Relaxed structures from a DFT study of the etch step (*N)2(*NH)SiF + H2O(g) → (*N)(*NH)SiF(OH) + *NH (H2O breaking the Si-N back bond (to *N)) on β-Si3N4(0001) with 6.0 OH and 6.0 NH per nm²

They can include metastable forms, forms that only their symmetry keeps from distorting, and reference structures, such as a clean host or a free molecule. Many lattices were held, and may come from another functional. Learned potentials proposed many of the starting structures, and made any amorphous part.

A slab (1 F, 37 H, 60 N, 9 O and 45 Si atoms), relaxed in r2SCAN+rVV10 with the first 60 atoms held:
152
Lattice="13.1581 0 0 -6.5791 11.3953 0 0 0 25" pbc="T T F"
H 10.907 0.976 6
H 6.859 1.361 6
H 1.971 1.461 6
H 4.328 4.775 6
H 0.28 5.159 6
H 8.55 5.26 6
H -2.251 8.573 6
H 6.859 8.958 6
H 1.971 9.058 6
H 4.546 1.866 6.36
H -0.657 2.727 6.36
H 9.268 3.005 6.359
H -2.033 5.664 6.36
H 5.922 6.525 6.36
H 2.69 6.803 6.359
H 4.546 9.463 6.36
H -0.657 10.323 6.36
H -3.89 10.602 6.359
N 8.772 0 7.197
Si 10.487 0.212 7.197
Si 7.731 1.378 7.197
Si 1.52 2.207 7.197
N -0.203 2.392 7.197
N 4.609 2.426 7.197
N 8.752 2.779 7.197
N 2.193 3.798 7.197
Si 3.908 4.011 7.197
Si 1.152 5.177 7.197
Si 8.099 6.006 7.197
N -1.97 6.225 7.197
N 6.376 6.19 7.197
N 2.173 6.577 7.197
N -4.386 7.597 7.197
Si -2.672 7.809 7.197
Si 7.731 8.975 7.197
Si 1.52 9.804 7.197
N -0.203 9.989 7.197
N 4.609 10.023 7.197
N -4.406 10.375 7.197
N 4.386 0 8.649
N 10.985 1.02 8.649
N 1.97 1.372 8.649
N 6.782 1.406 8.649
Si 5.059 1.591 8.649
Si -1.152 2.42 8.649
Si 9.251 3.586 8.649
N -2.193 3.798 8.649
N 4.406 4.818 8.649
N 0.203 5.205 8.649
N 8.549 5.171 8.649
Si -1.52 5.39 8.649
Si 5.427 6.218 8.649
Si 2.672 7.384 8.649
N 4.386 7.597 8.649
N -2.173 8.617 8.649
N 1.97 8.969 8.649
N 6.782 9.003 8.649
Si 5.059 9.188 8.649
Si -1.152 10.017 8.649
Si -3.908 11.183 8.649
N 8.776 0.011 10.13
Si 10.5 0.214 10.112
Si 7.735 1.397 10.098
Si 1.506 2.211 10.083
N -0.217 2.398 10.116
N 4.626 2.418 10.095
N 8.766 2.79 10.098
Si 3.91 3.998 10.107
Si 1.158 5.194 10.11
Si 8.078 5.995 10.101
N -1.967 6.203 10.098
N 6.349 6.173 10.107
N 2.189 6.592 10.095
N 8.768 7.581 10.12
Si -2.669 7.788 10.094
Si 7.741 8.972 10.093
Si 1.511 9.815 10.094
N -0.214 9.988 10.098
N 4.619 10.018 10.1
N -4.377 10.352 10.082
N 2.189 3.8 10.15
N 2.036 1.316 11.416
N 6.788 1.44 11.549
Si 2.687 7.42 11.54
N -2.168 8.583 11.547
N 1.954 8.982 11.54
N 6.806 9.031 11.547
Si -3.878 11.153 11.532
N 11.003 1.007 11.583
Si 5.063 1.584 11.559
Si -1.11 2.409 11.613
Si 9.257 3.6 11.557
N -2.184 3.788 11.648
N 4.37 4.792 11.577
N 8.521 5.165 11.551
N 0.22 5.255 11.566
Si -1.507 5.377 11.563
Si 5.4 6.189 11.569
N 4.403 7.605 11.641
Si 5.091 9.19 11.556
Si -1.152 9.981 11.563
N -2.166 11.373 11.665
H 2.388 1.939 12.131
N 4.473 2.427 12.946
N 2.231 6.568 12.943
Si 10.448 0.203 13.007
Si 7.715 1.361 13.007
N 8.755 2.728 12.961
Si 8.109 6.014 13.012
N -2.048 6.231 12.957
N 6.405 6.21 12.968
Si -2.703 7.813 13.012
Si 7.73 8.964 13.017
Si 1.533 9.798 13.012
N -0.166 9.98 12.975
N 4.558 10.034 12.968
N -4.393 10.335 12.964
N -0.236 2.396 13.093
Si 3.825 4.018 13.057
Si 1.125 5.274 13.055
N 8.759 7.598 13.139
N 2.17 11.388 13.14
N 2.114 3.881 13.341
H 3.975 1.795 13.579
H 9.523 2.657 13.627
H -2.499 5.606 13.626
H 2.997 6.47 13.609
H 6.1 6.921 13.635
H 4.096 9.396 13.618
H -3.634 10.247 13.643
H -0.478 10.692 13.637
H -0.97 2.258 13.796
H 1.854 0.476 13.939
Si 1.167 2.624 14.039
H -0.639 5.957 14.142
H 5.977 1.938 14.232
H 8.423 4.238 14.247
H 5.307 5.154 14.208
O 10.899 1.066 14.345
O 2.131 1.34 14.31
O 6.731 1.328 14.31
O 4.388 4.862 14.337
O 8.626 5.185 14.321
O 0.164 5.444 14.345
H 1.885 8.048 14.293
O -2.242 8.669 14.322
O 6.747 8.927 14.318
H -1.318 8.961 14.263
O 2.078 8.999 14.329
H 6.036 9.585 14.253
H 10.424 0.843 15.152
F 0.621 2.99 15.483

A slab (1 F, 37 H, 60 N, 9 O and 45 Si atoms), relaxed in r2SCAN+rVV10 with the first 60 atoms held:
152
Lattice="13.1581 0 0 -6.5791 11.3953 0 0 0 25" pbc="T T F"
H 10.907 0.976 6
H 6.859 1.361 6
H 1.971 1.461 6
H 4.328 4.775 6
H 0.28 5.159 6
H 8.55 5.26 6
H -2.251 8.573 6
H 6.859 8.958 6
H 1.971 9.058 6
H 4.546 1.866 6.36
H -0.657 2.727 6.36
H 9.269 3.005 6.359
H -2.033 5.664 6.36
H 5.922 6.525 6.36
H 2.689 6.803 6.359
H 4.546 9.463 6.36
H -0.657 10.323 6.36
H -3.89 10.602 6.359
N 8.772 0 7.197
Si 10.487 0.212 7.197
Si 7.731 1.379 7.197
Si 1.52 2.207 7.197
N -0.203 2.392 7.197
N 4.609 2.426 7.197
N 8.752 2.779 7.197
N 2.193 3.798 7.197
Si 3.908 4.011 7.197
Si 1.152 5.177 7.197
Si 8.099 6.006 7.197
N -1.97 6.225 7.197
N 6.376 6.191 7.197
N 2.173 6.577 7.197
N -4.386 7.597 7.197
Si -2.672 7.809 7.197
Si 7.731 8.975 7.197
Si 1.52 9.804 7.197
N -0.203 9.989 7.197
N 4.609 10.023 7.197
N -4.406 10.375 7.197
N 4.386 0 8.649
N 10.985 1.02 8.649
N 1.97 1.372 8.649
N 6.783 1.406 8.649
Si 5.059 1.591 8.649
Si -1.152 2.42 8.649
Si 9.251 3.586 8.649
N -2.193 3.799 8.649
N 4.406 4.818 8.649
N 0.203 5.205 8.649
N 8.549 5.171 8.649
Si -1.52 5.389 8.649
Si 5.427 6.218 8.649
Si 2.672 7.384 8.649
N 4.386 7.597 8.649
N -2.173 8.617 8.649
N 1.97 8.969 8.649
N 6.782 9.003 8.649
Si 5.059 9.188 8.649
Si -1.152 10.017 8.649
Si -3.908 11.183 8.649
Si 10.488 0.198 10.098
Si 7.74 1.39 10.096
Si 1.511 2.216 10.089
N -0.216 2.392 10.097
N 4.615 2.413 10.098
N 8.765 2.79 10.098
N 2.192 3.806 10.121
Si 3.914 4 10.097
Si 1.159 5.195 10.099
Si 8.085 6.008 10.098
N -1.965 6.205 10.101
N 6.358 6.194 10.1
N 2.186 6.592 10.1
N -4.383 7.596 10.116
Si -2.663 7.795 10.1
Si 7.739 8.984 10.097
Si 1.502 9.806 10.096
N -0.223 9.993 10.1
N 4.615 10.007 10.101
N -4.397 10.389 10.099
N 2.19 11.394 10.113
N 10.981 0.999 11.549
N 1.991 1.396 11.532
N 6.798 1.428 11.545
N 4.413 4.799 11.549
N 8.523 5.173 11.548
N 1.943 8.973 11.546
N 6.797 9.001 11.542
Si 5.08 1.586 11.557
Si -1.165 2.395 11.557
Si 9.244 3.602 11.563
N 0.217 5.229 11.554
Si -1.507 5.382 11.566
Si 5.416 6.211 11.564
Si 2.667 7.407 11.562
N -2.16 8.589 11.552
Si 5.083 9.191 11.568
Si -1.166 10.001 11.567
Si -3.913 11.197 11.563
N 4.388 0.001 11.662
N 10.967 3.792 11.663
N 4.385 7.603 11.668
N -0.142 2.372 12.926
N -4.444 10.342 12.937
Si 10.477 0.235 13.026
Si 7.734 1.356 13.008
Si 1.539 2.229 12.964
N 4.568 2.452 12.96
N 8.75 2.737 12.968
Si 3.893 4.028 13.014
Si 1.148 5.162 13.016
Si 8.115 6.015 13.015
N -2.014 6.239 12.974
N 6.409 6.214 12.973
N 2.181 6.53 12.965
Si -2.691 7.827 13.025
Si 7.733 8.959 13.012
Si 1.539 9.818 13.011
N -0.164 10.015 12.968
N 4.585 10.058 12.978
N 8.774 -0.001 13.119
N 8.771 7.594 13.137
N 2.192 3.804 13.158
H 9.519 2.641 13.635
H -2.506 5.62 13.623
H 2.95 6.445 13.632
H 6.117 6.945 13.626
H 4.121 9.436 13.642
H -0.477 10.717 13.64
H 4.174 1.821 13.654
H -0.526 2.838 13.743
H -3.902 10.524 13.775
F 2.051 1.404 14.243
H 8.456 4.231 14.238
H 5.267 5.219 14.225
H -0.588 5.771 14.196
O 6.758 1.313 14.319
H 6.07 1.995 14.281
O 4.355 4.887 14.322
O 0.173 5.172 14.335
O 8.641 5.183 14.317
H 1.87 8.043 14.253
O -2.219 8.664 14.339
O 6.755 8.9 14.32
H -1.302 8.974 14.264
O 2.07 8.992 14.316
H 6.046 9.562 14.26
O 10.811 1.115 14.353
H 11.692 1.378 14.651
H -0.097 3.696 15.601
O -0.351 2.783 15.821
H 0.443 2.386 16.195

A slab (1 F, 37 H, 60 N, 9 O and 45 Si atoms), relaxed in r2SCAN+rVV10 with the first 60 atoms held:
152
Lattice="13.1581 0 0 -6.5791 11.3953 0 0 0 25" pbc="T T F"
H 10.907 0.976 6
H 6.859 1.361 6
H 1.971 1.461 6
H 4.328 4.775 6
H 0.28 5.159 6
H 8.55 5.26 6
H -2.251 8.573 6
H 6.859 8.958 6
H 1.971 9.058 6
H 4.546 1.866 6.36
H -0.657 2.727 6.36
H 9.269 3.005 6.359
H -2.033 5.664 6.36
H 5.922 6.525 6.36
H 2.689 6.803 6.359
H 4.546 9.463 6.36
H -0.657 10.323 6.36
H -3.89 10.602 6.359
N 8.772 0 7.197
Si 10.487 0.212 7.197
Si 7.731 1.379 7.197
Si 1.52 2.207 7.197
N -0.203 2.392 7.197
N 4.609 2.426 7.197
N 8.752 2.779 7.197
N 2.193 3.798 7.197
Si 3.908 4.011 7.197
Si 1.152 5.177 7.197
Si 8.099 6.006 7.197
N -1.97 6.225 7.197
N 6.376 6.191 7.197
N 2.173 6.577 7.197
N -4.386 7.597 7.197
Si -2.672 7.809 7.197
Si 7.731 8.975 7.197
Si 1.52 9.804 7.197
N -0.203 9.989 7.197
N 4.609 10.023 7.197
N -4.406 10.375 7.197
N 4.386 0 8.649
N 10.985 1.02 8.649
N 1.97 1.372 8.649
N 6.783 1.406 8.649
Si 5.059 1.591 8.649
Si -1.152 2.42 8.649
Si 9.251 3.586 8.649
N -2.193 3.799 8.649
N 4.406 4.818 8.649
N 0.203 5.205 8.649
N 8.549 5.171 8.649
Si -1.52 5.389 8.649
Si 5.427 6.218 8.649
Si 2.672 7.384 8.649
N 4.386 7.597 8.649
N -2.173 8.617 8.649
N 1.97 8.969 8.649
N 6.782 9.003 8.649
Si 5.059 9.188 8.649
Si -1.152 10.017 8.649
Si -3.908 11.183 8.649
N 8.777 0.013 10.11
Si 10.498 0.208 10.102
Si 7.742 1.397 10.094
Si 1.484 2.18 10.149
N -0.23 2.408 10.097
N 4.601 2.409 10.093
N 8.765 2.796 10.098
Si 3.907 3.999 10.11
Si 1.16 5.183 10.112
Si 8.083 6.003 10.096
N -1.962 6.209 10.098
N 6.36 6.199 10.093
N 2.194 6.583 10.095
N 8.775 7.586 10.125
Si -2.662 7.794 10.096
Si 7.742 8.971 10.088
Si 1.51 9.823 10.085
N -0.214 9.999 10.091
N 4.62 10.016 10.097
N -4.354 10.336 10.07
N 2.188 3.774 10.187
N 6.797 1.447 11.538
Si 5.079 1.593 11.549
N 8.513 5.173 11.546
Si 2.666 7.435 11.54
N -2.146 8.585 11.547
N 1.946 8.999 11.53
N 6.807 9.04 11.544
Si -3.871 11.121 11.531
N 4.403 0 11.633
N 11.005 1.007 11.556
N 1.818 1.209 11.582
Si -1.18 2.445 11.554
Si 9.237 3.611 11.56
N -2.208 3.822 11.649
N 4.416 4.812 11.555
N 0.23 5.265 11.564
Si -1.492 5.397 11.564
Si 5.416 6.223 11.553
N 4.39 7.612 11.641
Si 5.081 9.198 11.56
Si -1.15 9.998 11.553
N 4.548 2.443 12.94
N -0.115 2.579 12.879
N 6.43 6.254 12.939
N -4.318 10.262 12.939
Si 10.46 0.23 13.02
Si 7.722 1.373 13.008
N 8.756 2.743 12.969
Si 1.15 5.243 13.047
Si 8.121 6.013 13.012
N -2.012 6.239 12.973
N 2.157 6.634 12.96
Si -2.673 7.819 13.019
Si 7.755 8.933 12.997
Si 1.533 9.832 13.001
N -0.17 10.02 12.964
N 4.533 10.028 12.97
N 8.758 0.016 13.108
Si 1.085 1.416 13.131
Si 3.968 4.056 13.052
N -4.367 7.582 13.151
N 2.29 4.018 13.367
H 3.995 1.833 13.536
H 9.53 2.646 13.629
H -2.491 5.615 13.624
H 2.943 6.507 13.598
H 6.093 6.911 13.642
H 4.002 9.407 13.584
H -3.581 10.222 13.641
H -0.473 10.741 13.622
H -0.527 3.028 13.691
O 0.182 0.314 13.964
H 5.948 9.48 14.1
H 5.964 1.934 14.182
H 8.441 4.218 14.222
H -0.594 5.811 14.245
H 1.88 8.067 14.226
H -1.288 8.991 14.244
O 10.854 1.111 14.334
O 6.724 1.332 14.298
F 2.238 1.569 14.257
H 2.112 3.603 14.275
H 5.515 5.071 14.263
O 8.612 5.172 14.319
O -2.204 8.674 14.327
O 2.06 9.02 14.315
O 6.754 8.954 14.292
O 4.582 4.826 14.356
O 0.173 5.223 14.353
H -5.909 11.023 14.435
H 11.8 0.993 14.538

A slab (1 F, 37 H, 60 N, 9 O and 45 Si atoms), relaxed in r2SCAN+rVV10 with the first 60 atoms held:
152
Lattice="13.1581 0 0 -6.5791 11.3953 0 0 0 25" pbc="T T F"
H 10.907 0.976 6
H 6.859 1.361 6
H 1.971 1.461 6
H 4.328 4.775 6
H 0.28 5.159 6
H 8.55 5.26 6
H -2.251 8.573 6
H 6.859 8.958 6
H 1.971 9.058 6
H 4.546 1.866 6.36
H -0.657 2.727 6.36
H 9.269 3.005 6.359
H -2.033 5.664 6.36
H 5.922 6.525 6.36
H 2.689 6.803 6.359
H 4.546 9.463 6.36
H -0.657 10.323 6.36
H -3.89 10.602 6.359
N 8.772 0 7.197
Si 10.487 0.212 7.197
Si 7.731 1.379 7.197
Si 1.52 2.207 7.197
N -0.203 2.392 7.197
N 4.609 2.426 7.197
N 8.752 2.779 7.197
N 2.193 3.798 7.197
Si 3.908 4.011 7.197
Si 1.152 5.177 7.197
Si 8.099 6.006 7.197
N -1.97 6.225 7.197
N 6.376 6.191 7.197
N 2.173 6.577 7.197
N -4.386 7.597 7.197
Si -2.672 7.809 7.197
Si 7.731 8.975 7.197
Si 1.52 9.804 7.197
N -0.203 9.989 7.197
N 4.609 10.023 7.197
N -4.406 10.375 7.197
N 4.386 0 8.649
N 10.985 1.02 8.649
N 1.97 1.372 8.649
N 6.783 1.406 8.649
Si 5.059 1.591 8.649
Si -1.152 2.42 8.649
Si 9.251 3.586 8.649
N -2.193 3.799 8.649
N 4.406 4.818 8.649
N 0.203 5.205 8.649
N 8.549 5.171 8.649
Si -1.52 5.389 8.649
Si 5.427 6.218 8.649
Si 2.672 7.384 8.649
N 4.386 7.597 8.649
N -2.173 8.617 8.649
N 1.97 8.969 8.649
N 6.782 9.003 8.649
Si 5.059 9.188 8.649
Si -1.152 10.017 8.649
Si -3.908 11.183 8.649
N 8.769 -0.001 10.111
Si 10.487 0.2 10.1
Si 7.741 1.391 10.096
Si 1.509 2.216 10.088
N -0.218 2.388 10.102
N 4.617 2.412 10.098
N 8.767 2.791 10.1
N 2.193 3.804 10.116
Si 3.914 3.999 10.096
Si 1.158 5.193 10.099
Si 8.086 6.007 10.099
N -1.966 6.204 10.101
N 6.36 6.196 10.098
N 2.186 6.59 10.098
N -4.385 7.597 10.122
Si -2.663 7.794 10.1
Si 7.739 8.986 10.098
Si 1.501 9.806 10.095
N -0.224 9.994 10.101
N 4.61 10.007 10.098
N -4.397 10.392 10.1
N 1.988 1.397 11.534
N 6.802 1.431 11.547
N 4.42 4.796 11.545
N 1.939 8.97 11.544
N 6.793 9.016 11.544
N 10.983 0.99 11.555
Si 5.084 1.589 11.558
Si -1.161 2.388 11.571
Si 9.25 3.602 11.566
N 0.219 5.23 11.551
N 8.522 5.172 11.551
Si -1.503 5.381 11.568
Si 5.416 6.208 11.56
Si 2.661 7.402 11.561
N -2.165 8.591 11.551
Si 5.074 9.183 11.557
Si -1.169 10.001 11.566
Si -3.91 11.2 11.562
N 4.389 0.004 11.662
N -2.187 3.789 11.665
N 4.382 7.597 11.659
N -0.134 2.379 12.942
N -4.426 10.34 12.941
Si 10.477 0.223 13.033
Si 7.739 1.353 13.009
Si 1.545 2.249 12.957
N 4.577 2.456 12.963
N 8.763 2.73 12.972
Si 3.9 4.032 13.013
Si 1.142 5.163 13.022
Si 8.116 6.018 13.018
N -2.023 6.245 12.964
N 6.41 6.22 12.968
N 2.178 6.532 12.966
Si -2.695 7.827 13.023
Si 7.731 8.968 13.011
Si 1.53 9.814 13.007
N -0.171 10.015 12.97
N 4.566 10.026 12.982
N 2.203 3.812 13.14
N 2.192 11.388 13.112
N 8.763 7.603 13.153
H 9.528 2.65 13.645
H -2.47 5.624 13.64
H 2.946 6.443 13.632
H 6.109 6.941 13.626
H 4.033 9.406 13.598
H -0.478 10.723 13.638
H 4.187 1.827 13.661
H -3.804 10.447 13.737
H -0.565 2.808 13.756
H 5.92 9.509 14.048
F 2.063 1.423 14.245
H 8.448 4.235 14.245
H 5.273 5.215 14.236
H 1.87 8.038 14.244
O 10.905 1.087 14.333
O 6.764 1.311 14.32
H 6.077 1.994 14.282
O 4.358 4.893 14.321
O 0.185 5.133 14.338
O 8.632 5.186 14.323
H -0.547 5.768 14.277
O -2.227 8.674 14.335
H -1.309 8.981 14.262
O 2.067 8.988 14.31
O 6.709 8.969 14.295
H 11.707 0.795 14.836
H 0.712 0.613 15.338
H 6.66 10.643 15.584
O -0.094 0.197 15.671

A slab (1 F, 37 H, 60 N, 9 O and 45 Si atoms), relaxed in r2SCAN+rVV10 with the first 60 atoms held:
152
Lattice="13.1581 0 0 -6.5791 11.3953 0 0 0 25" pbc="T T F"
H 10.907 0.976 6
H 6.859 1.361 6
H 1.971 1.461 6
H 4.328 4.775 6
H 0.28 5.159 6
H 8.55 5.26 6
H -2.251 8.573 6
H 6.859 8.958 6
H 1.971 9.058 6
H 4.546 1.866 6.36
H -0.657 2.727 6.36
H 9.269 3.005 6.359
H -2.033 5.664 6.36
H 5.922 6.525 6.36
H 2.689 6.803 6.359
H 4.546 9.463 6.36
H -0.657 10.323 6.36
H -3.89 10.602 6.359
N 8.772 0 7.197
Si 10.487 0.212 7.197
Si 7.731 1.379 7.197
Si 1.52 2.207 7.197
N -0.203 2.392 7.197
N 4.609 2.426 7.197
N 8.752 2.779 7.197
N 2.193 3.798 7.197
Si 3.908 4.011 7.197
Si 1.152 5.177 7.197
Si 8.099 6.006 7.197
N -1.97 6.225 7.197
N 6.376 6.191 7.197
N 2.173 6.577 7.197
N -4.386 7.597 7.197
Si -2.672 7.809 7.197
Si 7.731 8.975 7.197
Si 1.52 9.804 7.197
N -0.203 9.989 7.197
N 4.609 10.023 7.197
N -4.406 10.375 7.197
N 4.386 0 8.649
N 10.985 1.02 8.649
N 1.97 1.372 8.649
N 6.783 1.406 8.649
Si 5.059 1.591 8.649
Si -1.152 2.42 8.649
Si 9.251 3.586 8.649
N -2.193 3.799 8.649
N 4.406 4.818 8.649
N 0.203 5.205 8.649
N 8.549 5.171 8.649
Si -1.52 5.389 8.649
Si 5.427 6.218 8.649
Si 2.672 7.384 8.649
N 4.386 7.597 8.649
N -2.173 8.617 8.649
N 1.97 8.969 8.649
N 6.782 9.003 8.649
Si 5.059 9.188 8.649
Si -1.152 10.017 8.649
Si -3.908 11.183 8.649
Si 10.485 0.202 10.098
Si 7.74 1.389 10.096
Si 1.508 2.217 10.088
N -0.218 2.389 10.101
N 4.613 2.411 10.097
N 8.763 2.792 10.098
N 2.193 3.805 10.117
Si 3.913 3.999 10.095
Si 1.161 5.197 10.099
Si 8.087 6.006 10.096
N -1.964 6.204 10.102
N 6.362 6.196 10.096
N 2.191 6.591 10.1
N -4.382 7.595 10.122
Si -2.661 7.793 10.099
Si 7.739 8.981 10.098
Si 1.502 9.805 10.098
N -0.224 9.994 10.1
N 4.62 10.011 10.101
N -4.402 10.39 10.102
N 2.187 11.393 10.107
N 10.958 1.012 11.542
N 1.987 1.399 11.535
N 6.797 1.434 11.544
N 4.419 4.798 11.543
N 8.527 5.169 11.545
N -2.162 8.592 11.55
N 1.941 8.972 11.546
Si 5.079 1.588 11.557
Si -1.166 2.389 11.567
Si 9.252 3.596 11.563
N 0.222 5.231 11.551
Si -1.498 5.379 11.566
Si 5.414 6.212 11.552
Si 2.668 7.409 11.565
N 6.797 8.993 11.554
Si 5.075 9.2 11.574
Si -1.163 10.002 11.567
Si -3.914 11.203 11.562
N 4.386 0.001 11.667
N -2.187 3.793 11.665
N 4.39 7.604 11.666
N -0.138 2.38 12.938
N -4.439 10.344 12.946
Si 10.467 0.238 13.025
Si 7.731 1.359 13.009
Si 1.54 2.25 12.959
N 4.57 2.455 12.959
N 8.754 2.74 12.976
Si 3.897 4.033 13.01
Si 1.145 5.166 13.022
Si 8.122 6.009 13.005
N -2.01 6.243 12.967
N 6.415 6.214 12.959
N 2.18 6.534 12.965
Si -2.68 7.823 13.018
Si 7.744 8.957 12.993
Si 1.545 9.815 13.015
N -0.166 10.01 12.97
N 4.596 10.084 12.953
N 8.761 0.002 13.11
N 2.202 3.812 13.144
N -4.38 7.592 13.148
H 9.528 2.637 13.637
H -2.461 5.621 13.639
H 2.941 6.46 13.641
H 6.089 6.929 13.607
H -0.469 10.725 13.633
H 4.175 1.828 13.655
H -3.807 10.448 13.735
H -0.577 2.79 13.756
H 4.405 9.492 13.756
F 2.054 1.421 14.245
H 8.458 4.23 14.231
H 5.288 5.196 14.218
O 10.868 1.135 14.315
O 6.751 1.324 14.319
H 6.06 2.003 14.266
O 4.371 4.887 14.319
O 0.189 5.143 14.34
O 8.623 5.186 14.324
H -0.544 5.776 14.267
H 1.849 8.047 14.266
O -2.226 8.673 14.334
O 6.767 8.919 14.344
H -1.313 8.997 14.254
O 2.048 8.994 14.331
H 11.68 0.842 14.812
H 7.21 8.475 15.078
H 6.449 10.633 15.076
H 0.643 0.541 15.286
O 12.976 0.1 15.526

A slab (1 F, 37 H, 60 N, 9 O and 45 Si atoms), relaxed in r2SCAN+rVV10 with the first 60 atoms held:
152
Lattice="13.1581 0 0 -6.5791 11.3953 0 0 0 25" pbc="T T F"
H 10.907 0.976 6
H 6.859 1.361 6
H 1.971 1.461 6
H 4.328 4.775 6
H 0.28 5.159 6
H 8.55 5.26 6
H -2.251 8.573 6
H 6.859 8.958 6
H 1.971 9.058 6
H 4.546 1.866 6.36
H -0.657 2.727 6.36
H 9.269 3.005 6.359
H -2.033 5.664 6.36
H 5.922 6.525 6.36
H 2.689 6.803 6.359
H 4.546 9.463 6.36
H -0.657 10.323 6.36
H -3.89 10.602 6.359
N 8.772 0 7.197
Si 10.487 0.212 7.197
Si 7.731 1.379 7.197
Si 1.52 2.207 7.197
N -0.203 2.392 7.197
N 4.609 2.426 7.197
N 8.752 2.779 7.197
N 2.193 3.798 7.197
Si 3.908 4.011 7.197
Si 1.152 5.177 7.197
Si 8.099 6.006 7.197
N -1.97 6.225 7.197
N 6.376 6.191 7.197
N 2.173 6.577 7.197
N -4.386 7.597 7.197
Si -2.672 7.809 7.197
Si 7.731 8.975 7.197
Si 1.52 9.804 7.197
N -0.203 9.989 7.197
N 4.609 10.023 7.197
N -4.406 10.375 7.197
N 4.386 0 8.649
N 10.985 1.02 8.649
N 1.97 1.372 8.649
N 6.783 1.406 8.649
Si 5.059 1.591 8.649
Si -1.152 2.42 8.649
Si 9.251 3.586 8.649
N -2.193 3.799 8.649
N 4.406 4.818 8.649
N 0.203 5.205 8.649
N 8.549 5.171 8.649
Si -1.52 5.389 8.649
Si 5.427 6.218 8.649
Si 2.672 7.384 8.649
N 4.386 7.597 8.649
N -2.173 8.617 8.649
N 1.97 8.969 8.649
N 6.782 9.003 8.649
Si 5.059 9.188 8.649
Si -1.152 10.017 8.649
Si -3.908 11.183 8.649
Si 10.488 0.198 10.099
Si 7.74 1.39 10.096
Si 1.511 2.216 10.089
N -0.216 2.392 10.098
N 4.615 2.413 10.098
N 8.765 2.79 10.098
N 2.193 3.806 10.121
Si 3.915 4 10.097
Si 1.159 5.195 10.098
Si 8.085 6.007 10.098
N -1.965 6.204 10.101
N 6.358 6.193 10.1
N 2.187 6.592 10.1
N -4.383 7.595 10.116
Si -2.663 7.795 10.1
Si 7.74 8.984 10.097
Si 1.501 9.806 10.096
N -0.223 9.994 10.1
N 4.616 10.007 10.101
N -4.397 10.389 10.099
N 2.19 11.394 10.112
N 10.981 0.998 11.55
N 1.99 1.397 11.534
N 6.798 1.428 11.545
N 4.414 4.798 11.55
N 8.523 5.172 11.548
N 1.942 8.972 11.546
N 6.798 9.001 11.543
Si 5.079 1.586 11.557
Si -1.164 2.394 11.558
Si 9.244 3.601 11.563
N 0.217 5.23 11.552
Si -1.507 5.381 11.565
Si 5.416 6.21 11.564
Si 2.668 7.407 11.561
N -2.159 8.588 11.552
Si 5.084 9.191 11.567
Si -1.167 10.001 11.567
Si -3.914 11.197 11.564
N 4.387 0.001 11.661
N 10.967 3.791 11.663
N 4.387 7.603 11.666
N -0.143 2.37 12.929
N -4.443 10.34 12.937
Si 10.475 0.233 13.026
Si 7.733 1.355 13.008
Si 1.538 2.228 12.968
N 4.567 2.452 12.961
N 8.75 2.736 12.968
Si 3.892 4.028 13.015
Si 1.149 5.164 13.013
Si 8.116 6.014 13.015
N -2.014 6.239 12.974
N 6.41 6.213 12.973
N 2.185 6.529 12.963
Si -2.691 7.827 13.025
Si 7.733 8.957 13.012
Si 1.538 9.817 13.01
N -0.165 10.016 12.969
N 4.585 10.057 12.978
N 8.772 7.593 13.138
N 2.194 11.393 13.12
N 2.19 3.804 13.159
H 9.518 2.64 13.637
H -2.506 5.619 13.622
H 2.954 6.443 13.63
H 6.117 6.942 13.627
H 4.124 9.434 13.643
H -0.476 10.721 13.638
H 4.169 1.82 13.653
H -0.53 2.828 13.75
H -3.894 10.519 13.772
F 2.054 1.402 14.242
H 8.453 4.231 14.239
H 5.266 5.217 14.229
H -0.592 5.795 14.172
H 1.871 8.038 14.245
O 6.755 1.314 14.318
H 6.064 1.992 14.273
O 4.353 4.888 14.323
O 0.169 5.196 14.329
O 8.644 5.182 14.317
O -2.216 8.663 14.338
O 6.756 8.895 14.321
H -1.301 8.979 14.258
O 2.067 8.988 14.314
H 6.049 9.559 14.266
O 10.805 1.111 14.356
H 11.682 1.387 14.652
H -0.192 3.799 15.542
O -0.473 2.903 15.803
H 0.229 2.573 16.372
